Relaxed structures from a DFT study of these cases:
- the Ti-O pair (Ti on Al's site and interstitial O) in CuAl2 (I4/mcm); θ phase structure, 96-site supercell
- Ti on Al's site in CuAl2 (I4/mcm); θ phase structure, 96-site supercell
- interstitial O in CuAl2 (I4/mcm); θ phase structure, 96-site supercell

They can include metastable forms, forms that only their symmetry keeps from distorting, and reference structures, such as a clean host or a free molecule. Many lattices were held, and may come from another functional. Learned potentials proposed many of the starting structures, and made any amorphous part.

A supercell with Ti in place of Al and interstitial O (63 Al, 32 Cu, 1 O and 1 Ti atoms), relaxed in r2SCAN:
97
Lattice="0 -11.9845 0 11.9845 0 0 -5.9923 -5.9923 9.5887" pbc="T T T"
Al 3.929 -11.052 0.011
Al 9.942 -11.051 0.006
Al 0.983 -10.002 0.006
Al 11.114 -8.091 0.033
Al 2.093 -6.981 0.017
Al 3.93 -5.038 0.006
Ti 10.012 -4.969 0.049
Al 0.918 -3.995 0.009
Al 6.89 -3.867 0.033
Al 10.986 -2.079 0.009
Al 4.979 -2.013 0.006
Al 2.033 -0.963 0.006
Al 7.999 -0.903 0.017
Cu -0.017 -12.021 1.197
Cu 5.966 -11.974 1.21
Cu 3.007 -9.015 1.21
Cu 8.993 -8.946 1.17
Cu 0.078 -6.028 1.237
Cu 6.035 -5.987 1.17
Cu 2.959 -3.013 1.197
Cu 8.952 -2.918 1.237
Al 3.944 -12.95 2.412
Al 9.913 -12.881 2.421
Al 2.03 -11.037 2.412
Al 8.018 -10.988 2.393
Al 5.03 -9.95 2.403
Al -0.958 -9.949 2.382
Al 0.98 -8.051 2.425
Al 6.915 -8.066 2.403
Al 3.993 -6.962 2.393
Al 9.981 -6.895 2.369
Al 2.1 -5.067 2.421
Al 8.085 -5 2.369
Al 5.032 -3.955 2.382
Al -0.935 -3.932 2.445
Al 0.96 -2.036 2.427
Al 6.93 -2.016 2.425
Cu 0 -11.971 3.602
Cu 5.992 -11.975 3.601
Cu 3.006 -8.989 3.601
Cu 9.004 -8.945 3.563
Cu 0.037 -5.991 3.621
Cu 6.035 -5.976 3.563
Cu 3.01 -2.996 3.602
Cu 8.99 -2.96 3.621
Al -0.956 -14.017 4.793
Al 5.072 -14.046 4.764
Al 2.041 -12.94 4.776
Al 8.036 -12.91 4.816
Al -2.038 -11.01 4.781
Al 3.951 -11.03 4.792
Al 0.935 -9.909 4.764
Al 6.953 -9.935 4.79
Al -0.954 -8.01 4.789
Al 5.046 -8.027 4.79
Al 2.07 -6.945 4.816
Al 8.061 -6.92 4.76
Al -2.016 -5.012 4.81
Al 3.971 -5.034 4.781
Al 0.964 -3.952 4.793
Al 6.971 -3.95 4.789
Cu -3.001 -14.972 6.009
Cu 3.003 -14.96 5.994
Cu 0.021 -11.977 5.994
Cu 5.974 -11.975 6.001
Cu -2.992 -8.97 5.967
Cu 3.005 -9.007 6.001
Cu 0.009 -5.997 6.009
Cu 6.011 -5.988 5.967
Al 0.859 -14.121 7.126
Al -1.004 -15.984 7.2
Al 5.05 -15.959 7.184
Al 6.969 -14.044 7.193
Al 4.111 -13.082 7.236
Al -2.06 -12.949 7.177
Al -3.932 -11.03 7.164
Al 1.899 -10.87 7.236
Al -0.978 -9.931 7.184
Al 5.099 -9.882 7.22
Al 0.937 -8.012 7.193
Al 6.97 -8.011 7.154
Al -2.052 -6.945 7.183
Al 3.951 -6.928 7.164
Al 2.031 -5.056 7.177
Al -3.949 -5.048 7.183
O 2.941 -12.039 8.26
Cu 2.997 -15.066 8.375
Cu -2.995 -15.011 8.402
Cu -0.085 -11.983 8.375
Cu 6.086 -12.028 8.396
Cu -3.028 -8.996 8.382
Cu 2.953 -8.895 8.396
Cu -0.03 -5.991 8.402
Cu 5.985 -6.024 8.382
Al 1.894 -13.087 9.486
Al 0.941 -15.947 9.579
Al -0.966 -14.04 9.579

A supercell with Ti in place of Al and interstitial O (63 Al, 32 Cu, 1 O and 1 Ti atoms), relaxed in r2SCAN:
97
Lattice="0 -11.9845 0 11.9845 0 0 -5.9923 -5.9923 9.5887" pbc="T T T"
Al 9.949 -11.015 0.002
Al 7.628 -7.352 0
Al 3.965 -5.032 0.002
Al 1.055 -4.102 0.056
Al 10.878 -1.942 0.056
Cu 5.989 -11.955 1.2
Cu 0.005 -11.919 1.196
Cu 3.025 -8.991 1.2
Cu 8.997 -8.987 1.212
Cu 0.027 -6.097 1.195
Cu 5.994 -5.983 1.212
O -0.019 -3.016 1.21
Cu 3.061 -2.991 1.196
Cu 8.883 -2.97 1.195
Al -1.182 -4.178 2.194
Al 1.074 -1.922 2.334
Al 3.973 -12.932 2.403
Al 9.858 -12.844 2.429
Al 2.048 -11.008 2.403
Al 7.991 -10.978 2.42
Al -0.949 -9.922 2.411
Al 5.031 -9.95 2.427
Al 0.99 -8.046 2.414
Al 4.003 -6.989 2.42
Al 9.958 -6.948 2.423
Al 2.136 -5.123 2.429
Al 8.032 -5.023 2.423
Al 5.059 -3.945 2.411
Al 6.935 -2.007 2.414
Al 6.888 -8.092 2.523
Cu 0.005 -12.011 3.583
Cu 5.994 -11.983 3.607
Cu 2.998 -8.987 3.607
Cu 9.002 -8.962 3.612
Cu 0.025 -5.952 3.584
Cu 6.019 -5.978 3.612
Cu 2.97 -2.991 3.583
Cu 9.028 -2.971 3.584
Al -0.954 -14.014 4.799
Al 5.055 -14.028 4.783
Al 2.083 -12.898 4.8
Al 8.053 -12.921 4.796
Al -2.02 -11.009 4.798
Al 3.986 -10.995 4.808
Al 0.953 -9.926 4.783
Al 6.954 -9.945 4.83
Al -0.937 -8.027 4.801
Al 5.036 -8.027 4.83
Al 2.059 -6.927 4.796
Al 8.048 -6.933 4.822
Al -2.024 -5.02 4.79
Al 3.972 -5.017 4.798
Al 0.967 -3.95 4.799
Al 6.954 -3.933 4.801
Cu -3.001 -14.977 5.98
Cu 3.016 -14.96 5.981
Cu 0.021 -11.965 5.981
Cu 6.017 -11.981 5.998
Cu -2.998 -8.979 6.008
Cu 3 -8.964 5.998
Cu 0.004 -5.997 5.98
Cu 6.002 -5.994 6.008
Al 0.902 -14.078 7.069
Al 3.97 -12.918 7.149
Al 2.063 -11.011 7.149
Al -0.972 -15.952 7.155
Al 5.053 -15.934 7.194
Al 6.968 -14.018 7.19
Al -2.024 -12.946 7.17
Al -3.922 -11.058 7.171
Al -0.954 -9.927 7.194
Al 6.905 -8.075 7.188
Al 0.963 -8.012 7.19
Al -2.036 -6.945 7.183
Al 3.922 -6.918 7.171
Al -3.949 -5.032 7.183
Al 2.034 -5.02 7.17
Al 4.972 -10.009 7.289
Cu -2.979 -14.98 8.379
Cu 3.011 -14.98 8.373
Cu 0.001 -11.97 8.373
Cu 5.993 -11.987 8.405
Cu -3.032 -8.984 8.403
Cu 2.993 -8.987 8.405
Cu 0 -5.975 8.379
Cu 5.997 -6.028 8.403
Al -1.998 -16.978 9.582
Al 0.951 -15.972 9.576
Al -5.004 -15.929 9.578
Al 5.067 -14.058 9.572
Al -0.991 -14.029 9.576
Al -3.921 -12.956 9.588
Ti 3.516 -11.465 9.576
Al 0.922 -9.914 9.572
Al -0.948 -8.001 9.578
Al -3.871 -6.867 9.552
Al 2.024 -6.917 9.588

A supercell with Ti in place of Al and interstitial O (63 Al, 32 Cu, 1 O and 1 Ti atoms), relaxed in r2SCAN:
97
Lattice="0 -11.9845 0 11.9845 0 0 -5.9923 -5.9923 9.5887" pbc="T T T"
Al 9.936 -11.032 0.013
Al 0.947 -9.957 0
Al 6.943 -9.943 0.002
Al 5.038 -8.037 0.002
Al 2.076 -6.963 -0.001
Al 7.957 -7.023 0.043
Al 3.949 -5.045 0.013
Al 5.024 -2.05 0
Al 8.017 -0.92 -0.001
Cu -0.011 -12.006 1.199
Cu 5.974 -11.986 1.185
Cu 2.995 -9.006 1.185
Cu 8.989 -8.995 1.224
Cu 0.022 -6.027 1.207
Cu 5.986 -5.991 1.224
Cu 2.974 -3.008 1.199
Cu 8.954 -2.974 1.207
Al -0.927 -3.923 2.309
Al 3.953 -12.946 2.385
Al 9.942 -12.917 2.402
Al 2.035 -11.028 2.385
Al 8.022 -11.045 2.391
Al -0.944 -9.958 2.402
Al 5.002 -9.978 2.384
Al 6.858 -8.123 2.394
Al 0.98 -8.038 2.401
Al 3.936 -6.959 2.391
Al 10.041 -7.005 2.424
Al 2.064 -5.039 2.402
Al 7.976 -4.94 2.424
Al 5.023 -3.94 2.402
Al 0.954 -2.043 2.417
Al 6.942 -2.016 2.401
Cu 0.025 -11.987 3.608
Cu 5.992 -11.983 3.578
Cu 2.998 -8.989 3.578
Cu 9.007 -9.045 3.596
Cu 0.076 -5.996 3.602
Cu 5.936 -5.974 3.596
Cu 2.993 -2.972 3.608
Cu 8.985 -2.92 3.602
O 8.984 -5.996 3.688
Al -1.887 -4.883 4.741
Al -0.941 -14.01 4.796
Al 5.012 -13.977 4.791
Al 2.064 -12.917 4.812
Al 8.05 -12.906 4.794
Al -2.008 -11.035 4.816
Al 3.973 -11.008 4.777
Al 1.003 -9.969 4.791
Al 6.946 -9.95 4.795
Al -0.866 -8.107 4.817
Al 5.031 -8.035 4.795
Al 7.889 -7.092 4.763
Al 2.074 -6.931 4.794
Al 3.946 -5.004 4.816
Al 0.971 -3.937 4.796
Al 6.874 -3.863 4.817
Cu -2.996 -15.008 5.99
Cu 3.008 -14.945 6.016
Cu 0.035 -11.972 6.016
Cu 6.016 -11.98 5.973
Cu -2.981 -8.957 5.985
Cu 3.001 -8.965 5.973
Cu -0.027 -5.992 5.99
Cu 6.023 -5.977 5.985
Al -0.933 -15.913 7.22
Al 5.032 -15.943 7.209
Al 0.947 -14.033 7.196
Al 6.974 -14.034 7.173
Al -2.024 -12.954 7.182
Al 3.969 -12.901 7.204
Al -3.913 -11.048 7.166
Al 2.08 -11.012 7.204
Al 5.009 -9.972 7.201
Al -0.963 -9.949 7.209
Al 6.908 -8.073 7.206
Al 0.947 -8.006 7.173
Al -2.052 -6.954 7.211
Al 3.933 -6.909 7.166
Al -3.958 -5.048 7.211
Al 2.026 -5.02 7.182
Cu -2.99 -15.002 8.385
Cu 2.995 -14.98 8.407
Cu 0 -11.985 8.407
Cu 6.056 -12.027 8.367
Cu -3.023 -9.008 8.393
Cu 2.953 -8.925 8.367
Cu -0.021 -5.986 8.385
Cu 5.973 -6.019 8.393
Ti 3.865 -11.116 9.511
Al -2.042 -17.022 9.582
Al 5.055 -14.029 9.564
Al -5.084 -9.993 9.576
Al 0.951 -9.925 9.564
Al 4.988 -8.08 9.576
Al -3.97 -6.966 9.581
